Relaxed structures: R-3m Tl2O(0001) on F-43m TbNiSb(110)

8 cells of Tl2O(0001) on 3 of TbNiSb(110), with [10-10] along [001]; the film is strained by +3.8% and −4.6% in the plane and +0.5% along its normal. The learned potential PET-MAD placed the film on the substrate, for up to three pairs of terminations. DFT then relaxed up to 6 Å on each side of the interface, with the rest of the substrate held and the rest of the film rigid, and the same atoms of each slab alone.

The interface (30 Ni, 32 O, 30 Sb, 30 Tb and 64 Tl atoms), relaxed in r2SCAN+rVV10:
186
Lattice="0 6.3159 0 -13.398 0 0 0 0 60.48" pbc="T T F"
Sb -11.165 0.065 7.74
Sb -6.699 0.065 7.74
Sb -2.233 0.065 7.74
Tb -11.168 3.202 7.8
Tb -6.702 3.202 7.8
Tb -2.236 3.202 7.8
Ni -8.935 1.513 7.991
Ni -4.47 1.513 7.991
Ni -0.004 1.513 7.991
Sb -8.934 3.17 10.025
Sb -4.468 3.17 10.025
Sb -0.002 3.17 10.025
Ni -11.165 4.714 10.041
Ni -6.699 4.714 10.041
Ni -2.233 4.714 10.041
Tb -8.931 6.309 10.048
Tb -4.465 6.309 10.048
Tb 0.001 6.309 10.048
Sb -11.165 0 12.273
Sb -6.699 0 12.273
Sb -2.233 0 12.273
Ni -8.932 1.579 12.273
Ni -4.466 1.579 12.273
Ni 0 1.579 12.273
Tb -11.165 3.158 12.273
Tb -6.699 3.158 12.273
Tb -2.233 3.158 12.273
Tb -8.932 0 14.506
Tb -4.466 0 14.506
Tb 0 0 14.506
Sb -8.932 3.158 14.506
Sb -4.466 3.158 14.506
Sb 0 3.158 14.506
Ni -11.165 4.737 14.506
Ni -6.699 4.737 14.506
Ni -2.233 4.737 14.506
Sb -11.165 0 16.739
Sb -6.699 0 16.739
Sb -2.233 0 16.739
Ni -8.932 1.579 16.739
Ni -4.466 1.579 16.739
Ni 0 1.579 16.739
Tb -11.165 3.158 16.739
Tb -6.699 3.158 16.739
Tb -2.233 3.158 16.739
Tb -8.932 0 18.972
Tb -4.466 0 18.972
Tb 0 0 18.972
Sb -8.932 3.158 18.972
Sb -4.466 3.158 18.972
Sb 0 3.158 18.972
Ni -11.165 4.737 18.972
Ni -6.699 4.737 18.972
Ni -2.233 4.737 18.972
Sb -11.165 0 21.205
Sb -6.699 0 21.205
Sb -2.233 0 21.205
Ni -8.932 1.579 21.205
Ni -4.466 1.579 21.205
Ni 0 1.579 21.205
Tb -11.165 3.158 21.205
Tb -6.699 3.158 21.205
Tb -2.233 3.158 21.205
Sb -8.931 3.146 23.418
Sb -13.396 3.154 23.418
Sb -4.466 3.154 23.418
Ni -11.167 4.749 23.425
Ni -6.696 4.749 23.425
Ni -2.232 4.755 23.416
Tb -8.931 6.301 23.443
Tb -4.462 6.311 23.454
Tb -0.003 6.311 23.454
Ni -8.931 1.545 25.637
Tb -11.166 3.172 25.636
Tb -6.695 3.171 25.635
Tb -2.232 3.186 25.632
Sb -11.164 0.021 25.713
Sb -6.697 0.02 25.713
Sb -2.232 0.052 25.732
Ni -13.394 1.555 25.668
Ni -4.468 1.555 25.667
Sb -8.93 3.25 27.75
Ni -2.232 4.732 27.737
Sb -4.461 3.288 27.781
Sb -0.002 3.29 27.782
Ni -11.144 4.753 27.847
Ni -6.716 4.753 27.846
Tb -13.363 0.113 28.004
Tb -8.93 0.091 27.956
Tb -4.497 0.111 28.004
Tl -2.219 1.849 30.259
Tl -12.247 1.769 30.5
Tl -5.587 1.767 30.505
Tl -10.685 5.04 30.473
Tl -7.154 5.042 30.471
Tl -8.916 1.75 30.592
Tl -3.817 5.029 30.741
Tl -0.62 5.029 30.745
O -10.615 2.995 31.692
O -7.22 2.997 31.691
O -3.881 2.927 31.788
O -0.555 2.926 31.791
O -8.918 5.652 32.043
O -12.2 5.7 32.273
O -5.635 5.699 32.27
O -2.22 5.684 32.473
Tl -8.917 3.721 33.447
Tl -12.241 3.648 33.531
Tl -5.593 3.649 33.53
Tl -10.557 0.562 33.585
Tl -7.276 0.561 33.585
Tl -2.218 3.552 33.584
Tl -3.923 0.606 33.668
Tl -0.514 0.607 33.667
Tl -10.587 2.61 36.867
Tl -7.238 2.61 36.867
Tl -3.888 2.61 36.867
Tl -0.539 2.61 36.867
Tl -12.262 5.768 36.867
Tl -8.912 5.768 36.867
Tl -5.563 5.768 36.867
Tl -2.213 5.768 36.867
O -10.586 0.496 38.387
O -7.237 0.496 38.387
O -3.887 0.496 38.387
O -0.538 0.496 38.387
O -12.261 3.654 38.387
O -8.912 3.654 38.387
O -5.562 3.654 38.387
O -2.212 3.654 38.387
Tl -12.263 1.547 39.906
Tl -8.913 1.547 39.906
Tl -5.564 1.547 39.906
Tl -2.214 1.547 39.906
Tl -10.588 4.705 39.906
Tl -7.238 4.705 39.906
Tl -3.889 4.705 39.906
Tl -0.539 4.705 39.906
Tl -10.585 2.629 43.275
Tl -7.235 2.629 43.275
Tl -3.886 2.629 43.275
Tl -0.536 2.629 43.275
Tl -12.26 5.787 43.275
Tl -8.91 5.787 43.275
Tl -5.561 5.787 43.275
Tl -2.211 5.787 43.275
O -10.584 0.524 44.789
O -7.234 0.524 44.789
O -3.885 0.524 44.789
O -0.535 0.524 44.789
O -12.259 3.682 44.789
O -8.909 3.682 44.789
O -5.56 3.682 44.789
O -2.21 3.682 44.789
Tl -12.261 1.565 46.314
Tl -8.911 1.565 46.314
Tl -5.561 1.565 46.314
Tl -2.212 1.565 46.314
Tl -10.586 4.723 46.314
Tl -7.236 4.723 46.314
Tl -3.887 4.723 46.314
Tl -0.537 4.723 46.314
Tl -10.586 0.514 49.66
Tl -7.237 0.514 49.66
Tl -3.888 0.514 49.66
Tl -0.538 0.514 49.66
Tl -12.261 3.671 49.66
Tl -8.912 3.671 49.66
Tl -5.562 3.671 49.66
Tl -2.213 3.671 49.66
O -12.265 1.555 51.18
O -8.916 1.555 51.18
O -5.566 1.555 51.18
O -2.216 1.555 51.18
O -10.59 4.713 51.18
O -7.241 4.713 51.18
O -3.891 4.713 51.18
O -0.542 4.713 51.18
Tl -10.588 2.595 52.698
Tl -7.238 2.595 52.698
Tl -3.889 2.595 52.698
Tl -0.539 2.595 52.698
Tl -12.263 5.753 52.698
Tl -8.913 5.753 52.698
Tl -5.564 5.753 52.698
Tl -2.214 5.753 52.698

The strained slab of R-3m Tl2O(0001) alone (32 O and 64 Tl atoms), relaxed in r2SCAN+rVV10:
96
Lattice="0 6.3159 0 -13.398 0 0 0 0 35.84" pbc="T T F"
Tl -5.559 1.65 6.811
Tl -12.257 1.651 6.812
Tl -8.908 1.651 6.813
Tl -2.208 1.65 6.812
Tl -10.584 4.809 6.812
Tl -7.233 4.808 6.812
Tl -3.883 4.808 6.812
Tl -0.534 4.808 6.811
O -10.586 2.685 8.325
O -7.234 2.685 8.325
O -3.889 2.686 8.324
O -0.536 2.686 8.325
O -12.262 5.842 8.326
O -8.909 5.842 8.325
O -5.562 5.844 8.324
O -2.212 5.843 8.323
Tl -10.581 0.578 9.847
Tl -7.232 0.578 9.848
Tl -3.882 0.577 9.847
Tl -0.532 0.578 9.846
Tl -12.255 3.736 9.847
Tl -8.907 3.735 9.847
Tl -5.558 3.736 9.847
Tl -2.207 3.735 9.845
Tl -10.572 2.685 13.198
Tl -7.223 2.685 13.198
Tl -3.873 2.685 13.198
Tl -0.524 2.685 13.198
Tl -12.247 5.843 13.198
Tl -8.898 5.843 13.198
Tl -5.548 5.843 13.198
Tl -2.198 5.843 13.198
O -10.571 0.571 14.719
O -7.222 0.571 14.719
O -3.872 0.571 14.719
O -0.523 0.571 14.719
O -12.246 3.729 14.719
O -8.897 3.729 14.719
O -5.547 3.729 14.719
O -2.198 3.729 14.719
Tl -12.248 1.622 16.237
Tl -8.898 1.622 16.237
Tl -5.549 1.622 16.237
Tl -2.199 1.622 16.237
Tl -10.573 4.78 16.237
Tl -7.223 4.78 16.237
Tl -3.874 4.78 16.237
Tl -0.524 4.78 16.237
Tl -10.57 2.704 19.607
Tl -7.22 2.704 19.607
Tl -3.871 2.704 19.607
Tl -0.521 2.704 19.607
Tl -12.245 5.862 19.607
Tl -8.895 5.862 19.607
Tl -5.546 5.862 19.607
Tl -2.196 5.862 19.607
O -10.569 0.6 21.121
O -7.22 0.6 21.121
O -3.87 0.6 21.121
O -0.52 0.6 21.121
O -12.244 3.758 21.121
O -8.894 3.758 21.121
O -5.545 3.758 21.121
O -2.195 3.758 21.121
Tl -12.246 1.64 22.645
Tl -8.896 1.64 22.645
Tl -5.546 1.64 22.645
Tl -2.197 1.64 22.645
Tl -10.571 4.798 22.645
Tl -7.221 4.798 22.645
Tl -3.872 4.798 22.645
Tl -0.522 4.798 22.645
Tl -10.572 0.589 25.992
Tl -7.222 0.589 25.992
Tl -3.873 0.589 25.992
Tl -0.523 0.589 25.992
Tl -12.246 3.747 25.992
Tl -8.897 3.747 25.992
Tl -5.547 3.747 25.992
Tl -2.198 3.747 25.992
O -12.25 1.631 27.512
O -8.901 1.631 27.512
O -5.551 1.631 27.512
O -2.202 1.631 27.512
O -10.575 4.789 27.512
O -7.226 4.789 27.512
O -3.876 4.789 27.512
O -0.527 4.789 27.512
Tl -10.573 2.671 29.029
Tl -7.223 2.671 29.029
Tl -3.874 2.671 29.029
Tl -0.524 2.671 29.029
Tl -12.248 5.829 29.029
Tl -8.898 5.829 29.029
Tl -5.549 5.829 29.029
Tl -2.199 5.829 29.029

The interface (30 Ni, 32 O, 30 Sb, 30 Tb and 64 Tl atoms), relaxed in r2SCAN+rVV10:
186
Lattice="0 6.3159 0 -13.398 0 0 0 0 60.48" pbc="T T F"
Sb -11.165 0.065 7.688
Sb -6.699 0.065 7.688
Sb -2.233 0.065 7.688
Tb -11.168 3.202 7.749
Tb -6.702 3.202 7.749
Tb -2.236 3.202 7.749
Ni -8.935 1.513 7.94
Ni -4.47 1.513 7.94
Ni -0.004 1.513 7.94
Sb -8.934 3.17 9.974
Sb -4.468 3.17 9.974
Sb -0.002 3.17 9.974
Ni -11.165 4.714 9.99
Ni -6.699 4.714 9.99
Ni -2.233 4.714 9.99
Tb -8.931 6.309 9.997
Tb -4.465 6.309 9.997
Tb 0.001 6.309 9.997
Sb -11.165 0 12.222
Sb -6.699 0 12.222
Sb -2.233 0 12.222
Ni -8.932 1.579 12.222
Ni -4.466 1.579 12.222
Ni 0 1.579 12.222
Tb -11.165 3.158 12.222
Tb -6.699 3.158 12.222
Tb -2.233 3.158 12.222
Tb -8.932 0 14.455
Tb -4.466 0 14.455
Tb 0 0 14.455
Sb -8.932 3.158 14.455
Sb -4.466 3.158 14.455
Sb 0 3.158 14.455
Ni -11.165 4.737 14.455
Ni -6.699 4.737 14.455
Ni -2.233 4.737 14.455
Sb -11.165 0 16.688
Sb -6.699 0 16.688
Sb -2.233 0 16.688
Ni -8.932 1.579 16.688
Ni -4.466 1.579 16.688
Ni 0 1.579 16.688
Tb -11.165 3.158 16.688
Tb -6.699 3.158 16.688
Tb -2.233 3.158 16.688
Tb -8.932 0 18.921
Tb -4.466 0 18.921
Tb 0 0 18.921
Sb -8.932 3.158 18.921
Sb -4.466 3.158 18.921
Sb 0 3.158 18.921
Ni -11.165 4.737 18.921
Ni -6.699 4.737 18.921
Ni -2.233 4.737 18.921
Sb -11.165 0 21.154
Sb -6.699 0 21.154
Sb -2.233 0 21.154
Ni -8.932 1.579 21.154
Ni -4.466 1.579 21.154
Ni 0 1.579 21.154
Tb -11.165 3.158 21.154
Tb -6.699 3.158 21.154
Tb -2.233 3.158 21.154
Sb -8.932 3.147 23.367
Sb -4.468 3.154 23.366
Sb 0 3.153 23.366
Ni -11.168 4.749 23.374
Ni -6.697 4.749 23.374
Ni -2.234 4.755 23.365
Tb -8.932 6.302 23.392
Tb -4.463 6.311 23.402
Tb -0.004 6.311 23.402
Ni -8.933 1.546 25.586
Ni -13.397 1.555 25.616
Ni -4.469 1.555 25.616
Tb -11.169 3.172 25.585
Tb -6.697 3.172 25.585
Tb -2.234 3.186 25.581
Sb -11.168 0.021 25.66
Sb -6.699 0.021 25.661
Sb -2.234 0.052 25.68
Sb -8.933 3.249 27.7
Sb -4.464 3.287 27.731
Sb -0.004 3.286 27.731
Ni -2.234 4.732 27.686
Ni -11.148 4.753 27.793
Ni -6.72 4.753 27.793
Tb -8.934 0.088 27.901
Tb -13.368 0.109 27.952
Tb -4.499 0.11 27.952
Tl -2.241 1.846 30.196
Tl -12.275 1.759 30.447
Tl -5.606 1.76 30.444
Tl -10.705 5.036 30.417
Tl -7.173 5.036 30.419
Tl -8.94 1.739 30.532
Tl -3.838 5.025 30.693
Tl -0.644 5.024 30.691
O -10.637 2.989 31.618
O -7.244 2.989 31.619
O -3.905 2.923 31.727
O -0.578 2.922 31.726
O -8.941 5.635 32.002
O -12.222 5.679 32.239
O -5.66 5.68 32.242
O -2.241 5.665 32.445
Tl -8.941 3.693 33.385
Tl -10.579 0.537 33.537
Tl -7.303 0.537 33.538
Tl -2.241 3.521 33.526
Tl -12.262 3.618 33.472
Tl -5.618 3.617 33.472
Tl -3.948 0.574 33.631
Tl -0.535 0.574 33.629
Tl -12.294 1.793 36.836
Tl -8.944 1.793 36.836
Tl -5.595 1.793 36.836
Tl -2.245 1.793 36.836
Tl -10.619 4.951 36.836
Tl -7.27 4.951 36.836
Tl -3.92 4.951 36.836
Tl -0.571 4.951 36.836
O -10.618 2.846 38.35
O -7.269 2.846 38.35
O -3.919 2.846 38.35
O -0.57 2.846 38.35
O -12.293 6.004 38.35
O -8.944 6.004 38.35
O -5.594 6.004 38.35
O -2.244 6.004 38.35
Tl -10.62 0.729 39.874
Tl -7.271 0.729 39.874
Tl -3.921 0.729 39.874
Tl -0.572 0.729 39.874
Tl -12.295 3.887 39.874
Tl -8.945 3.887 39.874
Tl -5.596 3.887 39.874
Tl -2.246 3.887 39.874
Tl -10.621 2.826 43.228
Tl -7.272 2.826 43.228
Tl -3.922 2.826 43.228
Tl -0.573 2.826 43.228
Tl -12.296 5.984 43.228
Tl -8.947 5.984 43.228
Tl -5.597 5.984 43.228
Tl -2.248 5.984 43.228
O -10.621 0.713 44.748
O -7.271 0.713 44.748
O -3.922 0.713 44.748
O -0.572 0.713 44.748
O -12.295 3.87 44.748
O -8.946 3.87 44.748
O -5.596 3.87 44.748
O -2.247 3.87 44.748
Tl -12.297 1.763 46.266
Tl -8.947 1.763 46.266
Tl -5.598 1.763 46.266
Tl -2.248 1.763 46.266
Tl -10.622 4.921 46.266
Tl -7.273 4.921 46.266
Tl -3.923 4.921 46.266
Tl -0.574 4.921 46.266
Tl -10.619 3.031 49.698
Tl -7.27 3.031 49.698
Tl -3.92 3.031 49.698
Tl -0.571 3.031 49.698
Tl -12.294 6.189 49.698
Tl -8.944 6.189 49.698
Tl -5.595 6.189 49.698
Tl -2.245 6.189 49.698
O -10.623 0.916 51.22
O -7.273 0.916 51.22
O -3.924 0.916 51.22
O -0.574 0.916 51.22
O -12.297 4.074 51.22
O -8.948 4.074 51.22
O -5.598 4.074 51.22
O -2.249 4.074 51.22
Tl -12.294 1.947 52.735
Tl -8.945 1.947 52.735
Tl -5.596 1.947 52.735
Tl -2.246 1.947 52.735
Tl -10.62 5.105 52.735
Tl -7.27 5.105 52.735
Tl -3.921 5.105 52.735
Tl -0.571 5.105 52.735

The strained slab of R-3m Tl2O(0001) alone (32 O and 64 Tl atoms), relaxed in r2SCAN+rVV10:
96
Lattice="0 6.3159 0 -13.398 0 0 0 0 35.84" pbc="T T F"
Tl -12.312 1.606 6.746
Tl -8.962 1.606 6.746
Tl -5.613 1.606 6.748
Tl -2.263 1.606 6.747
Tl -10.637 4.764 6.746
Tl -7.288 4.764 6.747
Tl -3.938 4.764 6.747
Tl -0.589 4.764 6.746
O -10.638 2.645 8.268
O -7.289 2.645 8.269
O -3.938 2.645 8.269
O -0.59 2.646 8.268
O -12.313 5.803 8.268
O -8.963 5.803 8.268
O -5.614 5.803 8.269
O -2.264 5.803 8.268
Tl -10.637 0.547 9.78
Tl -7.287 0.547 9.781
Tl -3.938 0.547 9.781
Tl -0.588 0.547 9.78
Tl -12.311 3.705 9.779
Tl -8.962 3.705 9.78
Tl -5.613 3.705 9.781
Tl -2.263 3.705 9.781
Tl -12.306 1.81 13.205
Tl -8.956 1.81 13.205
Tl -5.607 1.81 13.205
Tl -2.257 1.81 13.205
Tl -10.631 4.968 13.205
Tl -7.282 4.968 13.205
Tl -3.932 4.968 13.205
Tl -0.582 4.968 13.205
O -10.63 2.863 14.72
O -7.281 2.863 14.72
O -3.931 2.863 14.72
O -0.582 2.863 14.72
O -12.305 6.021 14.72
O -8.955 6.021 14.72
O -5.606 6.021 14.72
O -2.256 6.021 14.72
Tl -10.632 0.746 16.244
Tl -7.282 0.746 16.244
Tl -3.933 0.746 16.244
Tl -0.583 0.746 16.244
Tl -12.307 3.904 16.244
Tl -8.957 3.904 16.244
Tl -5.608 3.904 16.244
Tl -2.258 3.904 16.244
Tl -10.633 2.843 19.597
Tl -7.284 2.843 19.597
Tl -3.934 2.843 19.597
Tl -0.585 2.843 19.597
Tl -12.308 6.001 19.597
Tl -8.959 6.001 19.597
Tl -5.609 6.001 19.597
Tl -2.26 6.001 19.597
O -10.632 0.729 21.118
O -7.283 0.729 21.118
O -3.933 0.729 21.118
O -0.584 0.729 21.118
O -12.307 3.887 21.118
O -8.958 3.887 21.118
O -5.608 3.887 21.118
O -2.259 3.887 21.118
Tl -12.309 1.78 22.636
Tl -8.959 1.78 22.636
Tl -5.61 1.78 22.636
Tl -2.26 1.78 22.636
Tl -10.634 4.938 22.636
Tl -7.285 4.938 22.636
Tl -3.935 4.938 22.636
Tl -0.585 4.938 22.636
Tl -10.631 3.048 26.068
Tl -7.282 3.048 26.068
Tl -3.932 3.048 26.068
Tl -0.583 3.048 26.068
Tl -12.306 6.206 26.068
Tl -8.956 6.206 26.068
Tl -5.607 6.206 26.068
Tl -2.257 6.206 26.068
O -10.634 0.933 27.59
O -7.285 0.933 27.59
O -3.935 0.933 27.59
O -0.586 0.933 27.59
O -12.309 4.091 27.59
O -8.96 4.091 27.59
O -5.61 4.091 27.59
O -2.261 4.091 27.59
Tl -12.306 1.964 29.105
Tl -8.957 1.964 29.105
Tl -5.607 1.964 29.105
Tl -2.258 1.964 29.105
Tl -10.632 5.122 29.105
Tl -7.282 5.122 29.105
Tl -3.933 5.122 29.105
Tl -0.583 5.122 29.105
